Relaxed structures: Fm-3m NbN(100) on C2/m HgCdO2(010)

8 cells of NbN(100) on 2 of HgCdO2(010), with [01-1] along [100]; the film is strained by +0.7% and −3.6% in the plane and +0.8% along its normal. The learned potential PET-MAD placed the film on the substrate, for up to three pairs of terminations. DFT then relaxed up to 6 Å on each side of the interface, with the rest of the substrate held and the rest of the film rigid, and the same atoms of each slab alone.

The interface (26 Cd, 26 Hg, 48 N, 48 Nb and 52 O atoms), relaxed in r2SCAN+rVV10:
200
Lattice="6.0187 0 0 -2.7884 12.5218 0 0 0 48" pbc="T T F"
O -0.413 1.91 6.706
O 2.026 4.288 6.675
Hg 1.619 6.232 6.671
O 1.202 8.171 6.706
O 3.641 10.549 6.675
Hg 3.234 12.492 6.671
Cd 3.819 3.108 6.858
Cd -0.584 9.369 6.858
Cd 0.809 3.113 8.274
Cd 2.424 9.373 8.274
O 2.738 1.934 8.429
O 4.903 4.299 8.416
Hg -1.391 6.247 8.41
O -1.666 8.195 8.429
O 0.5 10.56 8.416
Hg 0.224 12.508 8.41
O -0.203 1.959 10.088
Cd 3.818 3.126 10.115
O 1.82 4.291 10.077
Hg 1.616 6.256 10.095
O 1.412 8.22 10.088
Cd -0.586 9.387 10.115
O 3.436 10.552 10.077
Hg -2.788 12.517 10.095
Hg 3.009 0 11.81
O 2.813 1.982 11.81
Cd 0.808 3.13 11.81
O 4.821 4.279 11.81
Hg -1.394 6.261 11.81
O -1.591 8.243 11.81
Cd 2.423 9.391 11.81
O 0.418 10.54 11.81
Hg 0 0 13.542
O -0.197 1.982 13.542
Cd 3.817 3.13 13.542
O 1.812 4.279 13.542
Hg 1.615 6.261 13.542
O 1.418 8.243 13.542
Cd -0.587 9.391 13.542
O 3.427 10.54 13.542
Hg 3.009 0 15.274
O 2.813 1.982 15.274
Cd 0.808 3.13 15.274
O 4.821 4.279 15.274
Hg -1.394 6.261 15.274
O -1.591 8.243 15.274
Cd 2.423 9.391 15.274
O 0.418 10.54 15.274
Hg 0 0 17.005
O -0.197 1.982 17.005
Cd 3.817 3.13 17.005
O 1.812 4.279 17.005
Hg 1.615 6.261 17.005
O 1.418 8.243 17.005
Cd -0.587 9.391 17.005
O 3.427 10.54 17.005
Hg 3.009 0 18.737
O 2.813 1.982 18.737
Cd 0.808 3.13 18.737
O 4.821 4.279 18.737
Hg -1.394 6.261 18.737
O -1.591 8.243 18.737
Cd 2.423 9.391 18.737
O 0.418 10.54 18.737
Hg 0 0 20.468
O -0.197 1.982 20.468
Cd 3.817 3.13 20.468
O 1.812 4.279 20.468
Hg 1.615 6.261 20.468
O 1.418 8.243 20.468
Cd -0.587 9.391 20.468
O 3.427 10.54 20.468
Hg 3.009 0 22.2
O 2.813 1.982 22.2
Cd 0.808 3.13 22.2
O 4.821 4.279 22.2
Hg -1.394 6.261 22.2
O -1.591 8.243 22.2
Cd 2.423 9.391 22.2
O 0.418 10.54 22.2
O -0.26 1.956 23.919
Cd 3.769 3.136 23.888
Cd -0.536 9.387 23.895
O 3.485 10.549 23.932
Hg 3.231 12.514 23.937
O 1.75 4.275 23.999
Hg 1.611 6.249 23.993
O 1.47 8.224 23.974
O 2.664 1.974 25.567
Cd 0.683 3.096 25.589
O 4.751 4.248 25.624
Hg -1.324 6.268 25.589
Cd 2.525 9.378 25.567
O 0.546 10.501 25.623
Hg 0.218 12.499 25.561
O -1.486 8.287 25.662
Hg 3.008 12.473 27.229
Cd 3.432 3.218 27.289
Hg 2.335 6.072 27.363
Cd -0.396 9.356 27.356
O 0.01 2.96 27.825
O -0.283 6.355 27.945
O 2.755 9.416 27.865
O 2.649 0.07 28.031
Nb -0.224 3.109 29.56
Nb 2.79 9.417 29.615
Nb -0.266 6.277 29.687
Nb 2.649 0.01 29.756
N 4.358 4.722 30.037
N 1.191 4.677 30.114
N 1.291 7.871 30.15
N 1.199 1.601 30.219
N 4.256 1.566 30.153
Nb 2.875 3.152 30.217
N -1.737 7.874 30.185
Nb -0.198 9.488 30.245
N -1.698 10.966 30.15
N 1.359 10.962 30.175
Nb 2.776 6.317 30.28
Nb 2.884 12.518 30.338
Nb 4.22 4.606 32.172
Nb 1.275 4.716 32.236
N 2.682 0.096 32.277
N -0.233 3.199 32.29
N -0.252 6.253 32.311
Nb 1.384 7.77 32.288
Nb 4.168 7.774 32.326
N 2.807 9.446 32.297
Nb 1.072 1.522 32.376
Nb 4.274 1.643 32.373
Nb -1.549 10.935 32.377
Nb 1.187 10.895 32.381
N 2.814 12.396 32.438
N 2.653 3.073 32.469
N 2.792 6.159 32.476
N -0.225 9.2 32.479
N 4.364 4.684 34.45
N 1.218 4.667 34.546
N 1.303 7.646 34.538
Nb -0.286 12.477 34.506
N 4.14 1.461 34.59
N 1.273 1.685 34.597
Nb -0.324 3.046 34.58
Nb -0.279 6.265 34.626
N -1.745 7.861 34.58
Nb 2.649 9.32 34.559
N -1.719 10.782 34.592
N 1.355 11.069 34.594
Nb 5.796 0.026 34.673
Nb 2.84 3.225 34.686
Nb 2.854 6.133 34.726
Nb -0.069 9.347 34.684
Nb 1.141 1.519 36.799
Nb 4.151 1.519 36.799
N -0.336 3.084 36.799
N 2.674 3.084 36.799
Nb 1.197 4.649 36.799
Nb 4.206 4.649 36.799
N -0.28 6.214 36.799
N 2.729 6.214 36.799
Nb 1.252 7.78 36.799
Nb 4.261 7.78 36.799
N -0.225 9.345 36.799
N 2.784 9.345 36.799
Nb -1.702 10.91 36.799
Nb 1.307 10.91 36.799
N -0.17 12.475 36.799
N 2.839 12.475 36.799
N 1.144 1.521 38.972
N 4.153 1.521 38.972
N 1.199 4.651 38.972
N 4.208 4.651 38.972
N 1.254 7.782 38.972
N 4.264 7.782 38.972
N -1.7 10.912 38.972
N 1.31 10.912 38.972
Nb -0.334 3.086 39.178
Nb 2.675 3.086 39.178
Nb -0.279 6.216 39.178
Nb 2.731 6.216 39.178
Nb -0.224 9.347 39.178
Nb 2.786 9.347 39.178
Nb -0.168 12.477 39.178
Nb 2.841 12.477 39.178
Nb 1.149 1.515 41.108
Nb 4.159 1.515 41.108
Nb 1.205 4.645 41.108
Nb 4.214 4.645 41.108
Nb 1.26 7.776 41.108
Nb 4.269 7.776 41.108
Nb -1.694 10.906 41.108
Nb 1.315 10.906 41.108
N -0.326 3.081 41.393
N 2.683 3.081 41.393
N -0.271 6.212 41.393
N 2.738 6.212 41.393
N -0.216 9.342 41.393
N 2.793 9.342 41.393
N -0.161 12.473 41.393
N 2.849 12.473 41.393

The strained slab of Fm-3m NbN(100) alone (48 N and 48 Nb atoms), relaxed in r2SCAN+rVV10:
96
Lattice="6.0187 0 0 -2.7884 12.5218 0 0 0 25.6" pbc="T T F"
N 1.279 4.695 6.938
N 4.296 4.689 6.949
N -1.665 7.814 7.043
N 1.314 7.811 7.043
N 1.251 1.574 7.082
N 4.223 1.569 7.099
N -1.643 10.945 7.134
N 1.41 10.958 7.138
Nb 2.761 3.167 7.347
Nb -0.199 6.233 7.316
Nb 2.81 6.238 7.341
Nb 5.723 0.043 7.443
Nb -0.242 3.138 7.359
Nb 2.857 9.338 7.421
Nb -0.14 9.405 7.423
Nb -0.097 12.489 7.443
Nb 1.298 4.699 9.24
Nb 4.266 4.701 9.283
Nb 4.236 7.785 9.326
Nb 1.102 1.544 9.395
Nb 4.368 1.595 9.375
N -0.191 6.285 9.415
Nb 1.428 7.844 9.351
Nb 1.253 10.917 9.433
Nb -1.472 10.978 9.433
N 2.733 0.144 9.543
N 2.748 3.079 9.454
N -0.235 3.227 9.51
N 2.787 6.204 9.512
N -0.176 9.246 9.538
N 2.893 9.499 9.527
N 2.9 12.382 9.54
N 1.278 4.724 11.502
N 1.211 1.51 11.645
N 4.263 1.714 11.62
N 4.286 4.689 11.566
N -1.704 7.68 11.579
N 1.342 7.852 11.616
N 1.366 10.818 11.672
N -1.599 11.061 11.674
Nb 2.846 0.049 11.774
Nb -0.169 3.196 11.819
Nb 2.69 3.163 11.804
Nb -0.167 6.239 11.82
Nb 2.752 6.206 11.833
Nb -0.277 9.317 11.786
Nb 2.996 9.361 11.78
Nb 2.788 12.516 11.772
Nb 1.23 1.56 13.916
Nb 4.24 1.56 13.916
N -0.247 3.125 13.916
N 2.763 3.125 13.916
Nb 1.286 4.69 13.916
Nb 4.295 4.69 13.916
N -0.191 6.255 13.916
N 2.818 6.255 13.916
Nb -1.668 7.821 13.916
Nb 1.341 7.821 13.916
N -0.136 9.386 13.916
N 2.873 9.386 13.916
Nb -1.613 10.951 13.916
Nb 1.396 10.951 13.916
N -0.081 12.516 13.916
N 2.928 12.516 13.916
N 1.233 1.562 16.088
N 4.242 1.562 16.088
N 1.288 4.692 16.088
N 4.297 4.692 16.088
N -1.666 7.823 16.088
N 1.343 7.823 16.088
N -1.611 10.953 16.088
N 1.398 10.953 16.088
Nb -0.245 3.127 16.295
Nb 2.764 3.127 16.295
Nb -0.19 6.257 16.295
Nb 2.819 6.257 16.295
Nb -0.135 9.388 16.295
Nb 2.875 9.388 16.295
Nb -0.079 12.518 16.295
Nb 2.93 12.518 16.295
Nb 1.238 1.556 18.224
Nb 4.248 1.556 18.224
Nb 1.294 4.686 18.224
Nb 4.303 4.686 18.224
Nb -1.661 7.817 18.224
Nb 1.349 7.817 18.224
Nb -1.605 10.947 18.224
Nb 1.404 10.947 18.224
N -0.237 3.123 18.509
N 2.772 3.123 18.509
N -0.182 6.253 18.509
N 2.827 6.253 18.509
N -0.127 9.383 18.509
N 2.882 9.383 18.509
N -0.072 12.514 18.509
N 2.938 12.514 18.509
